Relaxed structures from a DFT study of Al(CH3)2Cp adsorbed on Al-terminated θ-CuAl2(001)

They can include metastable forms and reference structures, such as a clean host or a free molecule. Learned potentials proposed many of the starting structures, and made any amorphous part.

A slab (Al65C7Cu24H11), relaxed in rev-vdW-DF2 with the first 48 atoms held:
107
Lattice="12.0884 0 0 0 12.0884 0 0 0 25" pbc="T T F"
Al 3.979 0.957 6
Al 10.023 0.957 6
Al 0.957 2.065 6
Al 7.001 2.065 6
Al 5.088 3.979 6
Al 11.132 3.979 6
Al 2.065 5.088 6
Al 8.11 5.088 6
Al 3.979 7.001 6
Al 10.023 7.001 6
Al 0.957 8.11 6
Al 7.001 8.11 6
Al 5.088 10.023 6
Al 11.132 10.023 6
Al 2.065 11.132 6
Al 8.11 11.132 6
Cu 0 0 7.218
Cu 6.044 0 7.218
Cu 3.022 3.022 7.218
Cu 9.066 3.022 7.218
Cu 0 6.044 7.218
Cu 6.044 6.044 7.218
Cu 3.022 9.066 7.218
Cu 9.066 9.066 7.218
Al 2.065 0.957 8.435
Al 8.11 0.957 8.435
Al 5.088 2.065 8.435
Al 11.132 2.065 8.435
Al 0.957 3.979 8.435
Al 7.001 3.979 8.435
Al 3.979 5.088 8.435
Al 10.023 5.088 8.435
Al 2.065 7.001 8.435
Al 8.11 7.001 8.435
Al 5.088 8.11 8.435
Al 11.132 8.11 8.435
Al 0.957 10.023 8.435
Al 7.001 10.023 8.435
Al 3.979 11.132 8.435
Al 10.023 11.132 8.435
Cu 0 0 9.653
Cu 6.044 0 9.653
Cu 3.022 3.022 9.653
Cu 9.066 3.022 9.653
Cu 0 6.044 9.653
Cu 6.044 6.044 9.653
Cu 3.022 9.066 9.653
Cu 9.066 9.066 9.653
Al 0.926 8.155 10.74
Al 3.945 0.962 10.825
Al 10.014 0.961 10.828
Al 6.974 2.113 10.77
Al 5.058 4 10.845
Al 11.179 3.957 10.78
Al 8.117 5.097 10.795
Al 3.917 6.955 10.845
Al 9.998 6.989 10.809
Al 6.993 8.137 10.807
Al 5.088 10.033 10.822
Al 11.132 10.049 10.828
Al 2.071 11.154 10.772
Al 8.115 11.153 10.802
Al 0.995 2.064 10.878
Al 2.041 5.048 10.983
Cu 6 0.015 12.108
Cu 12.042 0.036 12.143
Cu 9.059 3.017 12.089
Cu 6.046 6.083 12.103
Cu 12.052 6.091 12.088
Cu 3.038 9.061 12.105
Cu 9.067 9.065 12.124
Cu 2.988 2.991 12.319
Al 5.256 2.146 13.04
Al 11.223 2.251 13.013
Al 5.208 8.234 13.031
Al 11.186 8.229 13.044
Al 3.827 11.242 13.03
Al 8.076 0.963 13.091
Al 7.047 4.042 13.12
Al 10.023 5.063 13.106
Al 3.998 5.178 13.127
Al 8.172 6.94 13.088
Al 1.002 10.092 13.111
Al 7.034 10.088 13.145
Al 9.924 11.188 13.103
Al 1.823 7.245 13.194
Al 1.881 0.929 13.358
Al 0.883 4.202 13.431
Al 3.257 2.556 14.985
C 3.567 5.575 15.111
H 0.701 0.809 15.277
C 2.628 6.737 15.308
C 1.32 4.795 15.396
C 1.345 6.252 15.515
H 2.945 7.763 15.515
H 5.244 0.79 15.565
C 1.687 1.212 15.573
H 4.557 5.734 15.568
C 2.781 4.363 15.681
H 0.472 6.875 15.731
C 4.814 1.73 15.945
H 0.534 4.301 15.986
H 2.215 0.407 16.104
H 5.635 2.449 16.094
H 1.404 1.998 16.302
H 2.939 4.344 16.788
H 4.389 1.503 16.942

A slab (Al65C7Cu24H11), relaxed in rev-vdW-DF2 with the first 48 atoms held:
107
Lattice="12.0884 0 0 0 12.0884 0 0 0 25" pbc="T T F"
Al 3.979 0.957 6
Al 10.023 0.957 6
Al 0.957 2.065 6
Al 7.001 2.065 6
Al 5.088 3.979 6
Al 11.132 3.979 6
Al 2.065 5.088 6
Al 8.11 5.088 6
Al 3.979 7.001 6
Al 10.023 7.001 6
Al 0.957 8.11 6
Al 7.001 8.11 6
Al 5.088 10.023 6
Al 11.132 10.023 6
Al 2.065 11.132 6
Al 8.11 11.132 6
Cu 0 0 7.218
Cu 6.044 0 7.218
Cu 3.022 3.022 7.218
Cu 9.066 3.022 7.218
Cu 0 6.044 7.218
Cu 6.044 6.044 7.218
Cu 3.022 9.066 7.218
Cu 9.066 9.066 7.218
Al 2.065 0.957 8.435
Al 8.11 0.957 8.435
Al 5.088 2.065 8.435
Al 11.132 2.065 8.435
Al 0.957 3.979 8.435
Al 7.001 3.979 8.435
Al 3.979 5.088 8.435
Al 10.023 5.088 8.435
Al 2.065 7.001 8.435
Al 8.11 7.001 8.435
Al 5.088 8.11 8.435
Al 11.132 8.11 8.435
Al 0.957 10.023 8.435
Al 7.001 10.023 8.435
Al 3.979 11.132 8.435
Al 10.023 11.132 8.435
Cu 0 0 9.653
Cu 6.044 0 9.653
Cu 3.022 3.022 9.653
Cu 9.066 3.022 9.653
Cu 0 6.044 9.653
Cu 6.044 6.044 9.653
Cu 3.022 9.066 9.653
Cu 9.066 9.066 9.653
Al 3.948 0.911 10.74
Al 10.016 0.93 10.807
Al 0.933 2.077 10.81
Al 6.94 2.112 10.846
Al 11.14 3.969 10.794
Al 2.113 5.11 10.779
Al 8.079 5.066 10.843
Al 9.996 6.953 10.769
Al 0.947 8.105 10.827
Al 6.967 8.104 10.826
Al 5.093 10 10.771
Al 11.137 10.002 10.802
Al 2.066 11.106 10.828
Al 8.11 11.122 10.822
Al 4.018 7.003 10.879
Al 5.064 4.019 10.985
Cu 0.001 0.002 12.124
Cu 6.06 0.004 12.104
Cu 2.987 2.975 12.089
Cu 9.069 2.983 12.102
Cu 12.08 6.049 12.089
Cu 2.975 9.03 12.142
Cu 9.022 9.052 12.108
Cu 6.01 6.077 12.322
Al 2.125 0.835 13.043
Al 8.229 0.833 13.031
Al 2.157 6.814 13.012
Al 8.279 6.921 13.04
Al 6.848 9.912 13.029
Al 11.194 2.127 13.087
Al 7.028 3.894 13.133
Al 0.957 4.003 13.107
Al 10.068 5.024 13.118
Al 11.097 8.104 13.09
Al 0.857 9.967 13.102
Al 4.028 11.061 13.115
Al 10.056 11.068 13.144
Al 4.859 1.833 13.185
Al 3.906 4.863 13.431
Al 4.899 8.139 13.363
Al 6.277 6.51 14.983
C 6.598 3.498 15.117
C 5.663 2.332 15.312
H 3.704 8.231 15.294
C 4.346 4.267 15.395
H 5.983 1.305 15.511
C 4.378 2.81 15.514
H 7.588 3.341 15.576
C 4.707 7.858 15.574
H 8.227 8.306 15.572
H 3.508 2.182 15.726
C 5.805 4.706 15.683
C 7.825 7.352 15.945
H 3.557 4.757 15.986
H 8.664 6.652 16.079
H 5.227 8.678 16.09
H 4.458 7.071 16.314
H 5.957 4.728 16.791
H 7.4 7.556 16.948

A slab (Al65C7Cu24H11), relaxed in rev-vdW-DF2 with the first 48 atoms held:
107
Lattice="12.0884 0 0 0 12.0884 0 0 0 25" pbc="T T F"
Al 3.979 0.957 6
Al 10.023 0.957 6
Al 0.957 2.065 6
Al 7.001 2.065 6
Al 5.088 3.979 6
Al 11.132 3.979 6
Al 2.065 5.088 6
Al 8.11 5.088 6
Al 3.979 7.001 6
Al 10.023 7.001 6
Al 0.957 8.11 6
Al 7.001 8.11 6
Al 5.088 10.023 6
Al 11.132 10.023 6
Al 2.065 11.132 6
Al 8.11 11.132 6
Cu 0 0 7.218
Cu 6.044 0 7.218
Cu 3.022 3.022 7.218
Cu 9.066 3.022 7.218
Cu 0 6.044 7.218
Cu 6.044 6.044 7.218
Cu 3.022 9.066 7.218
Cu 9.066 9.066 7.218
Al 2.065 0.957 8.435
Al 8.11 0.957 8.435
Al 5.088 2.065 8.435
Al 11.132 2.065 8.435
Al 0.957 3.979 8.435
Al 7.001 3.979 8.435
Al 3.979 5.088 8.435
Al 10.023 5.088 8.435
Al 2.065 7.001 8.435
Al 8.11 7.001 8.435
Al 5.088 8.11 8.435
Al 11.132 8.11 8.435
Al 0.957 10.023 8.435
Al 7.001 10.023 8.435
Al 3.979 11.132 8.435
Al 10.023 11.132 8.435
Cu 0 0 9.653
Cu 6.044 0 9.653
Cu 3.022 3.022 9.653
Cu 9.066 3.022 9.653
Cu 0 6.044 9.653
Cu 6.044 6.044 9.653
Cu 3.022 9.066 9.653
Cu 9.066 9.066 9.653
Al 10.003 0.948 10.789
Al 0.933 2.107 10.813
Al 6.997 2.071 10.824
Al 5.118 3.968 10.803
Al 11.106 4.008 10.835
Al 2.08 5.097 10.818
Al 3.976 6.972 10.805
Al 0.966 8.113 10.823
Al 7.007 8.131 10.793
Al 5.117 10.019 10.815
Al 11.164 10.02 10.794
Al 8.107 11.139 10.837
Al 2.107 11.162 10.795
Al 4.013 0.965 10.869
Al 8.139 5.099 10.875
Al 10.016 6.989 10.855
Cu 0.034 0.024 12.094
Cu 3.047 3.023 12.128
Cu 9.048 3.051 12.121
Cu 6.092 6.036 12.095
Cu 3.038 9.057 12.101
Cu 9.083 9.129 12.111
Cu 12.067 6.046 12.168
Cu 6.074 12.051 12.197
Al 5.186 8.191 12.946
Al 8.191 7.035 13.021
Al 11.273 8.253 13.032
Al 2.112 0.935 13.103
Al 8.171 0.955 13.098
Al 11.13 2.02 13.104
Al 5.232 2.202 13.089
Al 0.965 3.921 13.089
Al 4.032 5.085 13.137
Al 2.153 6.936 13.095
Al 1.029 10.085 13.14
Al 3.936 11.148 13.107
Al 10.064 11.2 13.079
Al 7.053 4.084 13.307
Al 7.135 10.074 13.381
Al 10.391 4.679 13.458
C 8.864 6.718 14.909
C 9.418 5.289 15.128
H 9.6 7.507 15.138
H 8.165 10.846 15.226
C 8.139 4.545 15.441
Al 6.27 8.37 15.359
C 7.364 10.189 15.623
H 8.104 3.472 15.655
C 7.142 5.413 15.825
C 7.568 6.835 15.751
H 10.094 5.22 16.009
H 6.626 10.856 16.094
H 6.176 5.085 16.223
H 4.127 9.415 16.388
H 7.912 9.648 16.421
H 4.098 7.652 16.575
C 4.753 8.537 16.616
H 7.795 7.121 16.815
H 5.11 8.639 17.655

A slab (Al65C7Cu24H11), relaxed in rev-vdW-DF2 with the first 48 atoms held:
107
Lattice="12.0884 0 0 0 12.0884 0 0 0 25" pbc="T T F"
Al 3.979 0.957 6
Al 10.023 0.957 6
Al 0.957 2.065 6
Al 7.001 2.065 6
Al 5.088 3.979 6
Al 11.132 3.979 6
Al 2.065 5.088 6
Al 8.11 5.088 6
Al 3.979 7.001 6
Al 10.023 7.001 6
Al 0.957 8.11 6
Al 7.001 8.11 6
Al 5.088 10.023 6
Al 11.132 10.023 6
Al 2.065 11.132 6
Al 8.11 11.132 6
Cu 0 0 7.218
Cu 6.044 0 7.218
Cu 3.022 3.022 7.218
Cu 9.066 3.022 7.218
Cu 0 6.044 7.218
Cu 6.044 6.044 7.218
Cu 3.022 9.066 7.218
Cu 9.066 9.066 7.218
Al 2.065 0.957 8.435
Al 8.11 0.957 8.435
Al 5.088 2.065 8.435
Al 11.132 2.065 8.435
Al 0.957 3.979 8.435
Al 7.001 3.979 8.435
Al 3.979 5.088 8.435
Al 10.023 5.088 8.435
Al 2.065 7.001 8.435
Al 8.11 7.001 8.435
Al 5.088 8.11 8.435
Al 11.132 8.11 8.435
Al 0.957 10.023 8.435
Al 7.001 10.023 8.435
Al 3.979 11.132 8.435
Al 10.023 11.132 8.435
Cu 0 0 9.653
Cu 6.044 0 9.653
Cu 3.022 3.022 9.653
Cu 9.066 3.022 9.653
Cu 0 6.044 9.653
Cu 6.044 6.044 9.653
Cu 3.022 9.066 9.653
Cu 9.066 9.066 9.653
Al 3.99 0.97 10.799
Al 0.94 2.075 10.769
Al 11.12 3.944 10.83
Al 2.044 5.078 10.827
Al 8.1 5.083 10.801
Al 3.938 6.992 10.799
Al 9.984 6.992 10.772
Al 0.936 8.108 10.802
Al 6.992 8.124 10.784
Al 5.104 10.007 10.799
Al 11.129 10.002 10.832
Al 2.085 11.152 10.818
Al 8.136 11.18 10.776
Al 10.025 1 10.873
Al 5.14 3.915 10.867
Al 7.048 2.047 11.009
Cu 3.046 3.028 12.121
Cu 12.06 5.986 12.119
Cu 5.983 6.071 12.08
Cu 3.031 9.064 12.116
Cu 9.076 9.066 12.097
Cu 12.082 11.999 12.121
Cu 6.026 12.059 12.088
Cu 9.108 2.985 12.409
Al 0.828 3.81 13.037
Al 3.818 5.218 13.013
Al 9.882 5.314 13.01
Al 9.828 11.248 13.01
Al 2.038 0.957 13.08
Al 7.004 4.136 13.139
Al 11.133 8.075 13.099
Al 5.142 8.18 13.087
Al 0.918 9.906 13.096
Al 7.033 10.03 13.112
Al 3.919 11.135 13.076
Al 1.977 7.052 13.163
Al 7.977 7.107 13.157
Al 4.774 1.723 13.346
Al 11.224 1.8 13.32
Al 7.888 0.922 13.473
Al 9.74 3.182 14.947
C 5.74 2.252 15.04
C 6.248 3.715 15.041
H 11.744 0.837 15.244
H 5.506 4.511 15.203
C 7.067 1.469 15.293
C 10.893 1.469 15.563
H 6.91 0.516 15.823
H 10.132 0.756 15.917
H 5.049 2.116 15.902
H 11.591 4.74 15.935
C 7.375 3.721 15.953
H 10.042 5.61 16
C 7.909 2.447 16.072
C 10.509 4.619 16.101
H 11.307 2.038 16.413
H 7.773 4.621 16.427
H 8.592 2.157 16.878
H 10.368 4.294 17.151

A slab (Al65C7Cu24H11), relaxed in rev-vdW-DF2 with the first 48 atoms held:
107
Lattice="12.0884 0 0 0 12.0884 0 0 0 25" pbc="T T F"
Al 3.979 0.957 6
Al 10.023 0.957 6
Al 0.957 2.065 6
Al 7.001 2.065 6
Al 5.088 3.979 6
Al 11.132 3.979 6
Al 2.065 5.088 6
Al 8.11 5.088 6
Al 3.979 7.001 6
Al 10.023 7.001 6
Al 0.957 8.11 6
Al 7.001 8.11 6
Al 5.088 10.023 6
Al 11.132 10.023 6
Al 2.065 11.132 6
Al 8.11 11.132 6
Cu 0 0 7.218
Cu 6.044 0 7.218
Cu 3.022 3.022 7.218
Cu 9.066 3.022 7.218
Cu 0 6.044 7.218
Cu 6.044 6.044 7.218
Cu 3.022 9.066 7.218
Cu 9.066 9.066 7.218
Al 2.065 0.957 8.435
Al 8.11 0.957 8.435
Al 5.088 2.065 8.435
Al 11.132 2.065 8.435
Al 0.957 3.979 8.435
Al 7.001 3.979 8.435
Al 3.979 5.088 8.435
Al 10.023 5.088 8.435
Al 2.065 7.001 8.435
Al 8.11 7.001 8.435
Al 5.088 8.11 8.435
Al 11.132 8.11 8.435
Al 0.957 10.023 8.435
Al 7.001 10.023 8.435
Al 3.979 11.132 8.435
Al 10.023 11.132 8.435
Cu 0 0 9.653
Cu 6.044 0 9.653
Cu 3.022 3.022 9.653
Cu 9.066 3.022 9.653
Cu 0 6.044 9.653
Cu 6.044 6.044 9.653
Cu 3.022 9.066 9.653
Cu 9.066 9.066 9.653
Al 3.986 0.933 10.826
Al 9.992 0.946 10.783
Al 0.929 2.091 10.807
Al 7.012 2.068 10.844
Al 5.111 3.977 10.8
Al 2.062 5.1 10.817
Al 8.114 5.12 10.778
Al 3.971 7.004 10.828
Al 9.993 7.016 10.814
Al 0.94 8.105 10.813
Al 5.117 10.023 10.775
Al 11.151 9.996 10.794
Al 2.084 11.131 10.823
Al 11.098 3.996 10.869
Al 7.019 8.135 10.858
Al 8.081 11.13 10.857
Cu 0.033 0 12.096
Cu 3.005 3.014 12.12
Cu 6.043 6.119 12.131
Cu 2.993 9.052 12.12
Cu 9.047 9.098 12.086
Cu 6.099 0.018 12.187
Cu 9.043 3.022 12.164
Cu 12.03 6.058 12.154
Al 9.958 11.256 12.939
Al 9.768 5.297 13.041
Al 5.182 8.321 12.997
Al 2.159 0.86 13.075
Al 11.149 2.063 13.097
Al 5.13 2.182 13.05
Al 0.898 3.94 13.103
Al 6.989 4.081 13.11
Al 3.957 5.107 13.098
Al 2.072 6.942 13.102
Al 0.862 9.934 13.078
Al 4.033 11.081 13.147
Al 11.025 8.134 13.225
Al 8.009 1.1 13.382
Al 7.935 7.257 13.47
Al 7.157 10.145 13.474
H 7.186 2.125 15.28
Al 9.434 0.02 15.402
C 7.932 8.123 15.363
C 7.602 9.644 15.431
C 7.647 1.172 15.601
H 6.824 0.479 15.833
C 9.336 8.038 15.841
H 9.883 7.096 15.932
H 7.24 7.485 15.947
H 6.662 9.825 15.976
H 11.886 0.501 16.137
C 8.812 10.324 16.118
H 10.972 2.022 16.163
C 9.827 9.245 16.224
C 10.901 0.941 16.364
H 8.131 1.475 16.552
H 10.834 9.399 16.621
H 8.553 10.667 17.15
H 10.736 0.827 17.452
